Relaxed structures: amorphous Co54B21Fe17Ta8

A learned potential made each cell by melting and quenching, and DFT then relaxed it at 0 K.

A cell of the glass, with its volume free (B21Co53Fe17Ta8), relaxed in r2SCAN:
99
Lattice="10.1128 0 0 0 10.1128 0 0 0 10.1128" pbc="T T T"
Co 1.471 9.112 0.011
B 4.08 2.058 0.266
Fe 3.185 5.904 0.337
B 8.458 1.998 0.395
Fe 6.195 2.33 0.691
B 6.402 4.532 0.674
Co 3.945 8.272 0.67
Co 10.11 0.629 0.832
Co 8.305 3.967 0.833
Co 2.31 1.178 0.881
Fe 0.291 5.552 0.866
Co 2.766 3.716 0.988
Fe 7.569 0.279 1.138
Fe 4.819 0.301 1.395
Ta 0.538 2.962 1.394
Fe 9.213 8.276 1.366
Fe 6.37 8.114 1.587
Fe 1.658 7.262 1.673
Co 4.795 4.549 1.779
B 8.736 6.196 1.91
Co 6.822 5.837 2.239
B 2.874 5.378 2.28
Co 8.611 1.924 2.532
Ta 2.53 9.436 2.63
B 9.471 10.11 2.555
Co 4.186 6.827 2.667
Ta 3.631 2.187 2.752
B 4.888 8.763 2.845
B 0.113 6.373 2.908
Co 8.941 4.504 2.999
Ta 6.545 3.415 3.137
Co 1.302 4.653 3.109
Co 6.324 1.026 3.204
Co 7.794 9.192 3.182
Co 0.875 1.065 3.369
B 4.592 0.162 3.637
Co 0.211 8.578 3.564
B 5.417 5.441 3.706
B 0.137 2.971 3.751
Co 8.513 6.887 3.787
Co 3.654 4.429 3.888
Co 6.109 7.411 4.039
Ta 2.095 6.87 4.258
Fe 8.877 0.601 4.612
Co 3.939 8.522 4.704
Co 3.113 0.64 4.85
Co 2.111 2.777 4.905
Co 8.408 2.874 4.894
Co 7.193 5.194 4.925
B 8.738 8.6 4.878
B 5.291 4.165 5.034
Co 6.414 9.603 5.038
B 0.256 2.044 5.243
Fe 5.054 2.027 5.186
Ta 9.956 4.931 5.194
Co 4.535 5.974 5.567
Co 10.067 7.395 5.738
Co 2.409 4.915 5.803
Ta 1.149 9.644 5.796
Co 7.512 7.327 5.949
Co 7.111 1.439 6.247
Co 5.312 7.886 6.438
B 3.437 9.29 6.638
Co 6.452 3.69 6.662
Co 2.597 7.436 6.656
Co 8.518 9.411 6.694
Co 4.012 3.613 6.825
Fe 3.083 1.335 7.018
Fe 9.519 1.337 7.011
Fe 5.335 0.035 7.122
Co 1.162 3.039 7.098
Co 8.877 3.66 7.163
Co 0.985 5.755 7.254
Co 8.61 5.943 7.415
Co 6.097 5.933 7.655
Co 3.642 5.671 7.969
Fe 0.11 8.196 7.956
B 2.271 9.07 8.015
Co 7.114 8.272 8.054
Fe 5.21 2.073 8.299
Co 1.173 0.711 8.503
Co 4.322 8.095 8.477
Co 7.522 1.539 8.556
Fe 7.197 3.954 8.87
B 0.002 6.173 8.946
Co 2.618 2.61 8.972
Co 1.968 7.11 9.03
Co 9.794 2.553 9.14
Co 1.408 4.521 9.126
Co 8.942 9.901 9.14
Co 3.564 0.216 9.195
B 9.381 4.583 9.151
Co 4.639 3.978 9.465
Co 5.961 9.98 9.502
B 5.996 7.982 9.701
Ta 7.996 6.457 9.861
Fe 5.403 6.135 9.986
B 0.235 7.475 10.051
B 7.576 8.711 10.054

A cell of the glass, with its volume free (B21Co55Fe17Ta8), relaxed in r2SCAN:
101
Lattice="10.164 0 0 0 10.164 0 0 0 10.164" pbc="T T T"
B 9.455 0.411 0.056
B 7.547 6.571 0.055
Co 1.052 1.469 0.151
Fe 7.031 4.407 0.206
Co 4.591 4.61 0.336
Co 9.151 5.181 0.464
Co 8.639 2.449 0.607
Co 6.159 8.03 0.589
B 3.921 8.319 0.817
Fe 2.688 0.025 0.855
Co 7.729 10.132 0.987
Fe 0.212 8.922 1.102
Co 4.181 2.337 1.428
Co 3.42 6.382 1.374
Co 2.362 4.007 1.473
Co 1.005 6.125 1.533
Ta 5.362 0.031 1.605
B 5.807 3.814 1.897
Co 9.766 0.889 2.046
Co 6.182 5.958 2.061
Ta 8.52 7.365 2.063
Fe 0.143 3.377 2.243
Co 6.752 2.161 2.279
Co 8.078 4.264 2.386
Co 2.013 1.789 2.548
Co 2.138 8.304 2.452
B 1.287 10.126 2.618
Co 4.511 7.925 2.675
Fe 4.149 4.623 2.813
B 6.489 8.238 2.8
B 8.583 2.306 3.109
B 0.585 7.298 3.115
Co 3.491 0.006 3.25
Ta 7.821 0.035 3.471
Co 0.053 5.469 3.625
Co 10.006 9.054 3.64
Co 2.515 6.073 3.656
Ta 4.645 2.171 3.903
Co 1.92 3.65 4.001
Co 6.295 4.152 4.078
Co 7.866 5.789 4.084
Fe 0.109 1.405 4.25
Co 5.605 6.78 4.337
B 9.45 7.228 4.337
Fe 5.556 9.473 4.51
B 2.274 1.644 4.62
Co 9.272 3.645 4.566
Co 7.739 8.1 4.798
Fe 1.791 9.685 4.753
Co 7.214 1.975 4.858
Co 3.575 8.116 4.885
Co 1.137 7.409 5.144
Ta 4.12 4.884 5.385
B 0.777 2.866 5.691
Co 3.666 0.582 5.751
Fe 1.285 4.989 5.838
B 5.731 0.975 5.936
Co 9.229 6.084 6.048
B 6.16 7.967 6.114
Co 2.838 2.825 6.157
Co 5.435 2.956 6.166
B 2.644 6.62 6.164
Co 9.133 1.891 6.285
Co 7.647 3.964 6.31
Co 6.743 6.05 6.251
Ta 9.75 9.14 6.28
Co 1.227 0.937 6.48
B 9.679 3.931 6.653
Fe 7.224 9.777 6.686
Co 4.483 6.917 6.761
B 7.937 7.646 6.967
Co 2.504 8.883 6.985
Fe 4.87 9.32 7.039
B 4.019 3.428 7.536
Co 7.094 1.808 7.571
Co 2.921 5.056 7.653
B 9.61 7.239 7.711
Fe 1.179 3.055 7.822
Co 1.475 7.069 7.804
Fe 4.769 1.536 7.926
Ta 5.758 4.721 8.082
Co 0.149 5.167 8.158
Co 6.223 7.609 8.275
Fe 2.54 0.741 8.399
Fe 9.697 1.232 8.369
Co 8.094 5.947 8.365
Co 8.593 3.467 8.52
Co 0.693 9.385 8.773
Fe 4.04 6.869 9.131
Ta 8.36 8.709 9.148
Co 6.247 10.102 9.074
Co 4.125 9.305 9.258
B 7.887 1.088 9.404
Co 3.155 2.964 9.364
Co 2.081 5.455 9.712
Co 10.106 7.037 9.711
B 4.252 1.118 9.896
Co 6.135 2.209 10.046
Fe 0.567 3.659 10.031
B 5.846 6.151 9.992
Co 2.102 7.9 10.104

A cell of the glass, with its volume free (B21Co53Fe17Ta8), relaxed in r2SCAN:
99
Lattice="10.0961 0 0 0 10.0961 0 0 0 10.0961" pbc="T T T"
Co 3.673 2.137 0.506
B 4.923 3.769 0.504
B 3.458 0.108 0.554
Co 8.895 5.41 0.756
Co 1.496 0.809 0.934
B 8.817 7.719 0.901
Co 6.999 6.816 1
Co 4.863 5.71 1.104
B 1.934 2.86 1.202
Co 9.991 3.171 1.199
Co 4.684 8.13 1.172
Fe 6.944 4.06 1.267
Co 2.681 6.661 1.408
Fe 5.348 0.331 1.475
Co 7.789 1.786 1.526
B 9.918 1.282 1.919
Co 0.681 7.937 1.932
Co 9.039 9.6 1.928
Co 3.328 3.989 2.036
Co 5.364 2.517 2.196
Fe 2.768 9.17 2.167
Fe 6.975 8.645 2.503
B 7.159 5.631 2.576
Co 3.329 1.282 2.679
B 3.664 5.727 2.919
Co 8.716 6.981 2.888
Fe 8.867 4.276 3.041
Co 5.491 6.897 3.127
Co 1.263 2.599 3.163
Ta 1.294 5.233 3.246
Co 6.858 0.655 3.341
Co 5.413 4.642 3.311
Co 0.899 0.06 3.384
Fe 8.984 1.819 3.639
Co 4.805 9.25 3.561
Co 6.856 3.003 3.883
Ta 2.89 7.588 4.083
B 2.949 9.9 4.128
Co 3.741 3.236 4.18
B 7.161 7.555 4.402
Co 0.519 7.378 4.456
Co 4.986 1.279 4.622
B 0.059 3.437 4.62
Co 7.376 5.494 4.564
Ta 8.925 9.253 4.677
Co 2.406 1.47 4.95
B 8.783 6.906 4.95
Fe 3.722 5.385 5.054
Co 9.832 5.245 5.443
Co 5.204 7.298 5.392
Co 6.405 9.284 5.375
B 1.657 5.958 5.57
Co 1.404 9.377 5.597
Co 7.422 1.207 5.664
Fe 0.026 1.543 5.672
B 5.959 2.675 5.682
Fe 8.273 3.389 5.681
Co 1.833 3.794 5.671
Co 5.746 4.706 6.015
Ta 3.889 9.553 6.267
Co 7.449 7.101 6.427
Co 4.022 2.563 6.469
Co 2.916 7.137 6.653
Ta 10.089 7.419 7.028
Fe 1.839 1.48 7.138
B 4.835 6.406 7.088
Fe 10.061 3.52 7.329
Co 8.02 5.103 7.28
Co 3.597 4.91 7.414
Fe 7.877 9.195 7.373
Co 9.994 9.968 7.443
Co 6.601 3.052 7.514
Fe 5.787 0.709 7.551
Co 1.265 5.391 7.64
B 2.342 3.416 7.728
Co 5.81 8.115 7.691
Fe 8.151 1.442 7.91
Co 2.045 9.05 7.868
B 0.034 1.705 8.178
B 2.019 7.115 8.509
Fe 4.51 3.065 8.605
B 9.434 5.469 8.597
Co 3.409 0.922 8.651
Ta 6.033 5.272 8.9
Co 8.179 7.147 8.94
B 1.205 0.52 9.003
Co 3.986 6.983 8.99
Co 1.385 2.642 9.338
Fe 8.483 3.467 9.329
Co 4.74 9.371 9.267
B 0.363 4.441 9.52
Fe 10.029 8.854 9.639
B 5.855 7.523 9.651
Ta 2.73 4.769 9.801
Co 6.273 2.104 9.862
Co 0.634 6.545 9.854
Ta 7.243 9.45 9.938
Co 9.358 1.049 9.955
Co 2.33 8.569 10.07

A cell of the glass, with its volume free (B21Co55Fe17Ta8), relaxed in r2SCAN:
101
Lattice="10.1603 0 0 0 10.1603 0 0 0 10.1603" pbc="T T T"
Ta 8.282 1.778 0.025
Co 2.052 3.293 0.125
Co 4.519 4.338 0.125
B 2.602 5.373 0.114
Co 6.539 6.096 0.46
Co 8.583 4.377 0.578
Fe 9.241 9.404 0.689
Fe 5.396 0.249 0.947
B 0.094 3.064 0.867
Fe 4.261 6.595 0.962
Co 8.868 6.716 0.96
B 2.222 6.838 1.018
Co 3.013 8.801 0.951
Co 7.016 8.442 1.128
Co 0.834 5.277 1.195
Ta 1.19 0.852 1.396
Fe 6.571 3.373 1.528
B 4.974 8.417 1.464
Fe 3.829 2.42 1.565
Co 0.726 7.97 1.776
B 3.416 0.394 1.877
Co 3.151 4.748 2.077
B 5.318 5.161 2.109
Co 9.113 2.137 2.414
Co 1.382 3.133 2.535
Co 7.444 5.465 2.596
Fe 7.69 0.208 2.672
Co 9.498 4.417 2.669
B 9.907 6.441 2.736
B 6.058 9.18 2.667
B 2.097 9.287 2.808
Co 5.644 7.104 2.852
Co 2.818 7.21 3.022
Co 8.481 7.971 3.003
Fe 5.234 0.993 3.221
B 7.087 2.079 3.162
Co 4.129 9.147 3.209
Fe 5.204 3.385 3.43
Co 0.14 9.919 3.423
Fe 2.704 1.229 3.664
B 0.576 1.699 3.671
B 2.932 3.51 3.802
Fe 1.422 5.292 3.833
Fe 7.836 3.616 4.225
Co 4.044 5.321 4.191
Co 0.499 7.67 4.34
B 8.516 9.641 4.475
Co 9.186 5.771 4.562
Co 6.477 9.052 4.585
Co 0.142 3.403 4.74
Co 8.922 1.427 4.761
Ta 6.665 6.112 4.881
Co 4.498 7.593 4.942
Co 2.272 9.146 4.924
Co 6.523 1.463 5.045
Co 2.384 6.756 5.416
Co 8.492 7.899 5.387
Ta 4.035 2.385 5.621
Co 4.438 10.006 5.586
Fe 1.402 1.564 5.671
Co 6.021 3.853 5.669
Co 2.37 4.223 5.906
Co 0.076 9.727 5.955
Co 7.936 10.084 6.433
Co 8.686 4.209 6.473
Co 4.346 5.649 6.496
B 0.611 3.607 6.631
B 8.403 6.235 6.588
B 6.018 0.278 6.754
Co 0.444 5.758 6.791
Ta 6.376 7.973 7.049
Co 9.66 1.934 7.101
Co 3.789 7.987 7.125
Co 1.393 8.176 7.156
Co 2.654 0.101 7.263
Co 6.655 5.274 7.32
Ta 7.132 2.348 7.397
B 2.393 6.395 7.374
Co 9.287 7.925 7.469
B 0.79 0.449 7.726
B 4.764 9.588 7.737
Co 4.601 1.373 7.842
Co 2.166 2.442 7.824
Fe 4.728 3.728 7.816
Co 2.631 4.792 8.399
Co 9.073 10.028 8.487
Co 8.485 5.829 8.615
Fe 5.012 6.112 8.692
Fe 6.645 0.008 8.816
Ta 10.115 3.909 8.793
B 3.304 9.168 8.877
Co 2.899 7.229 9.203
B 3.686 2.685 9.277
Co 6.843 4.129 9.269
Fe 7.841 7.951 9.278
Co 1.271 9.311 9.343
Co 0.491 1.526 9.371
Ta 0.553 6.798 9.355
Fe 5.16 8.415 9.556
Co 5.649 2.152 9.815
Co 3.187 0.833 9.875
